Relaxed structures: R32 Ni3S2(10-11) on I-42d ZnGeP2(101)

4 cells of Ni3S2(10-11) on 2 of ZnGeP2(101), with [1-210] along [010]; the film is strained by +4.9% and −4.0% in the plane and +0.1% along its normal. The learned potential PET-MAD placed the film on the substrate, for up to three pairs of terminations. DFT then relaxed up to 6 Å on each side of the interface, with the rest of the substrate held and the rest of the film rigid, and the same atoms of each slab alone.

The interface (20 Ge, 36 Ni, 40 P, 24 S and 20 Zn atoms), relaxed in r2SCAN+rVV10:
140
Lattice="5.4322 0 0 0 11.9834 0 0 0 50.4" pbc="T T F"
P 2.007 6.754 7.628
Zn 2.531 9.034 8.354
P 1.406 11.154 8.404
Zn 4.591 2.889 8.514
P 3.673 5.382 8.545
Ge 2.895 1.027 9.043
Ge 0.174 6.795 9.205
P 4.349 8.726 9.748
P 1.255 2.698 9.755
Ge 0.152 10.628 10.325
Ge 2.549 4.549 10.463
P 4.056 0.311 10.985
P 1.301 6.333 11.161
Zn 5.399 2.097 11.636
Zn 2.799 8.162 11.555
P 4.012 3.922 12.196
P 1.373 9.944 12.216
Zn 2.731 11.73 12.826
Zn 5.36 5.715 12.894
P 1.358 1.569 13.457
P 4.074 7.561 13.457
Ge 2.716 3.365 14.042
Ge 0 9.356 14.042
P 1.381 5.17 14.647
P 4.097 11.162 14.647
Ge 0 0.984 15.252
Ge 2.716 6.976 15.252
P 4.074 2.78 15.837
P 1.358 8.772 15.837
Zn 0 4.596 16.463
Zn 2.716 10.588 16.463
P 1.335 0.41 17.068
P 4.051 6.402 17.068
Zn 2.716 2.216 17.673
Zn 0 8.207 17.673
P 1.358 4.032 18.299
P 4.074 10.024 18.299
Ge 2.716 5.827 18.884
Ge 0 11.819 18.884
P 4.097 1.641 19.489
P 1.381 7.633 19.489
Ge 0 3.447 20.094
Ge 2.716 9.439 20.094
P 4.074 5.242 20.679
P 1.358 11.234 20.679
Zn 2.716 1.067 21.305
Zn 0 7.058 21.305
P 1.335 2.873 21.91
P 4.051 8.864 21.91
Zn 2.716 4.678 22.515
Zn 0 10.67 22.515
P 4.074 0.503 23.141
P 1.358 6.494 23.141
Ge 0 2.298 23.726
Ge 2.716 8.29 23.726
P 4.097 4.104 24.331
P 1.381 10.095 24.331
Ge 0 5.909 24.936
Ge 2.716 11.901 24.936
P 1.358 1.713 25.521
P 4.074 7.705 25.521
Zn 2.645 3.559 26.065
Zn 0.035 9.499 26.198
P 1.345 5.396 26.724
P 4.078 11.3 26.788
Zn 0.071 1.106 27.429
Zn 2.696 7.233 27.354
P 4.043 2.942 27.794
P 1.317 8.949 28.129
Ge 5.288 4.789 28.373
Ge 2.828 10.662 28.671
P 3.997 6.556 29.178
P 1.603 0.596 29.275
Ge 2.932 2.511 29.763
Ge 0.128 8.114 30.057
P 1.126 4.127 30.183
P 4.228 10.056 30.476
Zn 2.343 6.161 30.922
Zn 0.419 11.665 31.015
P 4.81 3.14 31.273
Ni 0.751 7.553 32.302
Ni 0.408 1.733 32.645
S 1.468 9.644 32.642
Ni 3.503 10.373 32.587
S 3.989 0.564 32.708
Ni 3.708 4.403 32.703
S 4.228 6.574 32.688
S 1.642 3.667 32.91
Ni 2.916 8.148 33.57
Ni 0.188 11.244 33.561
Ni 0.313 5.269 33.69
Ni 2.949 2.174 33.772
S 1.407 0.791 34.643
S 1.514 6.818 34.631
Ni 0.799 8.96 34.623
S 4.173 9.731 34.638
Ni 3.571 5.964 34.717
Ni 3.474 11.886 34.718
Ni 0.83 2.986 34.818
S 4.254 3.803 34.793
S 4.181 0.638 36.707
Ni 0.798 1.437 36.703
Ni 3.521 4.49 36.716
S 4.211 6.669 36.725
Ni 0.821 7.471 36.661
S 1.47 9.64 36.694
Ni 3.52 10.425 36.675
S 1.501 3.667 36.767
Ni 2.928 2.212 37.714
Ni 0.212 5.208 37.714
Ni 2.928 8.204 37.714
Ni 0.212 11.2 37.714
S 1.483 0.77 38.697
Ni 0.806 2.967 38.733
S 4.199 3.766 38.697
Ni 3.522 5.963 38.733
S 1.483 6.762 38.697
Ni 0.806 8.959 38.733
S 4.199 9.758 38.697
Ni 3.522 11.955 38.733
S 4.186 0.683 40.728
Ni 0.812 1.431 40.677
S 1.469 3.679 40.728
Ni 3.528 4.427 40.677
S 4.186 6.675 40.728
Ni 0.812 7.423 40.677
S 1.469 9.67 40.728
Ni 3.528 10.418 40.677
Ni 2.899 2.267 41.773
Ni 0.183 5.262 41.773
Ni 2.899 8.258 41.773
Ni 0.183 11.254 41.773
Ni 0.627 2.956 42.598
Ni 3.343 5.952 42.598
Ni 0.627 8.947 42.598
Ni 3.343 11.943 42.598
S 1.415 0.9 42.778
S 4.131 3.896 42.778
S 1.415 6.892 42.778
S 4.131 9.888 42.778

The strained slab of R32 Ni3S2(10-11) alone (36 Ni and 24 S atoms), relaxed in r2SCAN+rVV10:
60
Lattice="5.4322 0 0 0 11.9834 0 0 0 24" pbc="T T F"
S 4.136 0.533 6.922
S 1.42 3.529 6.922
S 4.136 6.525 6.922
S 1.42 9.521 6.922
Ni 0.647 1.465 7.113
Ni 3.363 4.461 7.113
Ni 0.647 7.457 7.113
Ni 3.363 10.452 7.113
Ni 2.905 2.156 7.956
Ni 0.189 5.152 7.956
Ni 2.905 8.148 7.956
Ni 0.189 11.144 7.956
S 1.48 0.73 8.983
Ni 0.819 2.974 9.034
S 4.196 3.726 8.983
Ni 3.535 5.97 9.034
S 1.48 6.722 8.983
Ni 0.819 8.966 9.034
S 4.196 9.718 8.983
Ni 3.535 11.962 9.034
S 4.207 0.651 11.011
Ni 0.816 1.451 10.979
S 1.491 3.647 11.011
Ni 3.533 4.447 10.979
S 4.207 6.643 11.011
Ni 0.816 7.443 10.979
S 1.49 9.638 11.011
Ni 3.532 10.439 10.979
Ni 2.937 2.203 12.004
Ni 0.221 5.199 12.004
Ni 2.937 8.195 12.004
Ni 0.221 11.191 12.004
S 1.492 0.761 12.987
Ni 0.815 2.958 13.023
S 4.208 3.757 12.987
Ni 3.531 5.954 13.023
S 1.492 6.753 12.987
Ni 0.815 8.95 13.023
S 4.208 9.748 12.987
Ni 3.531 11.946 13.023
S 4.195 0.674 15.018
Ni 0.821 1.422 14.967
S 1.478 3.67 15.018
Ni 3.537 4.418 14.967
S 4.195 6.666 15.018
Ni 0.821 7.414 14.967
S 1.478 9.661 15.018
Ni 3.537 10.409 14.967
Ni 2.908 2.257 16.064
Ni 0.192 5.253 16.064
Ni 2.908 8.249 16.064
Ni 0.192 11.245 16.064
Ni 0.636 2.947 16.888
Ni 3.352 5.942 16.888
Ni 0.636 8.938 16.888
Ni 3.352 11.934 16.888
S 1.424 0.891 17.068
S 4.14 3.887 17.068
S 1.424 6.883 17.068
S 4.14 9.879 17.068

The interface (20 Ge, 36 Ni, 40 P, 24 S and 20 Zn atoms), relaxed in r2SCAN+rVV10:
140
Lattice="5.4322 0 0 0 11.9834 0 0 0 50.4" pbc="T T F"
P 1.011 7.605 7.362
Zn 2.644 6.194 7.81
Zn 2.305 9.184 8.52
P 1.198 11.241 8.693
P 4.215 4.929 8.765
Ge 0.012 6.86 9.332
Ge 2.424 0.824 9.812
P 1.332 2.78 9.768
P 4.071 8.677 9.969
Ge 5.394 10.492 10.541
Ge 2.743 4.485 10.553
P 4.113 0.335 11.236
P 1.361 6.287 11.169
Zn 0.044 2.201 11.733
Zn 2.695 8.111 11.793
P 4.055 3.945 12.399
P 1.313 9.929 12.38
Zn 0.005 5.746 12.986
Zn 2.692 11.718 13.033
P 1.358 1.569 13.62
P 4.074 7.561 13.62
Ge 2.716 3.365 14.205
Ge 0 9.356 14.205
P 1.381 5.17 14.811
P 4.097 11.162 14.811
Ge 0 0.984 15.416
Ge 2.716 6.976 15.416
P 4.074 2.78 16.001
P 1.358 8.772 16.001
Zn 0 4.596 16.626
Zn 2.716 10.588 16.626
P 1.335 0.41 17.232
P 4.051 6.402 17.232
Zn 2.716 2.216 17.837
Zn 0 8.207 17.837
P 1.358 4.032 18.462
P 4.074 10.024 18.462
Ge 2.716 5.827 19.047
Ge 0 11.819 19.047
P 4.097 1.641 19.653
P 1.381 7.633 19.653
Ge 0 3.447 20.258
Ge 2.716 9.439 20.258
P 4.074 5.242 20.843
P 1.358 11.234 20.843
Zn 2.716 1.067 21.468
Zn 0 7.058 21.468
P 1.335 2.873 22.074
P 4.051 8.864 22.074
Zn 2.716 4.678 22.679
Zn 0 10.67 22.679
P 4.074 0.503 23.304
P 1.358 6.494 23.304
Ge 0 2.298 23.889
Ge 2.716 8.29 23.889
P 4.097 4.104 24.495
P 1.381 10.095 24.495
Ge 0 5.909 25.1
Ge 2.716 11.901 25.1
P 1.358 1.713 25.685
P 4.074 7.705 25.685
Zn 2.71 3.554 26.296
Zn 0.035 9.473 26.354
P 1.375 5.393 26.881
P 4.043 11.268 26.916
Zn 5.368 1.136 27.447
Zn 2.734 7.2 27.596
P 4.174 3.049 28.08
P 1.223 8.899 28.348
Ge 0.029 4.943 28.709
Ge 2.661 10.677 28.715
P 1.453 0.631 29.165
P 3.975 6.511 29.483
Ge 2.662 2.545 29.736
Ge 5.329 8.219 30.293
P 1.579 4.472 30.469
P 3.961 10.155 30.586
Zn 5.356 0.004 30.675
P 3.932 1.707 31.503
Zn 5.169 3.678 31.569
Ni 0.186 7.699 32.704
Ni 3.115 10.391 32.678
Ni 2.747 4.694 32.845
S 4.802 5.612 32.913
S 2.189 8.453 32.871
Ni 0.133 1.701 32.995
S 2.08 2.573 33.07
S 5.053 11.39 33.094
Ni 3.39 0.845 33.593
Ni 3.389 6.962 33.858
Ni 0.848 9.856 33.918
Ni 0.659 3.998 34.039
S 2.273 11.313 34.832
S 2.151 5.409 34.909
Ni 0.108 6.237 34.935
S 4.948 8.357 34.893
Ni 2.924 9.165 34.91
Ni 0.193 0.2 35.008
S 4.898 2.396 34.991
Ni 2.874 3.188 34.972
Ni 0.17 1.706 36.944
Ni 2.867 4.717 36.912
S 4.906 5.519 36.949
Ni 0.167 7.697 36.924
S 2.212 8.508 36.943
Ni 2.892 10.697 36.904
S 2.208 2.515 36.966
S 4.925 11.496 36.969
Ni 3.476 0.963 37.945
Ni 0.76 3.959 37.945
Ni 3.476 6.955 37.945
Ni 0.76 9.95 37.945
S 4.921 2.405 38.929
S 2.205 5.401 38.929
S 4.921 8.396 38.929
S 2.205 11.392 38.929
Ni 0.165 0.208 38.965
Ni 2.881 3.203 38.965
Ni 0.165 6.199 38.965
Ni 2.881 9.195 38.965
Ni 0.159 1.744 40.909
Ni 2.876 4.74 40.909
Ni 0.159 7.736 40.909
Ni 2.876 10.732 40.909
S 2.218 2.492 40.96
S 4.934 5.488 40.96
S 2.218 8.484 40.96
S 4.934 11.479 40.96
Ni 3.505 0.908 42.005
Ni 0.789 3.904 42.005
Ni 3.505 6.9 42.005
Ni 0.789 9.896 42.005
Ni 0.345 0.219 42.829
Ni 3.061 3.215 42.829
Ni 0.345 6.211 42.829
Ni 3.061 9.207 42.829
S 4.989 2.275 43.01
S 2.273 5.271 43.01
S 4.989 8.266 43.01
S 2.273 11.262 43.01
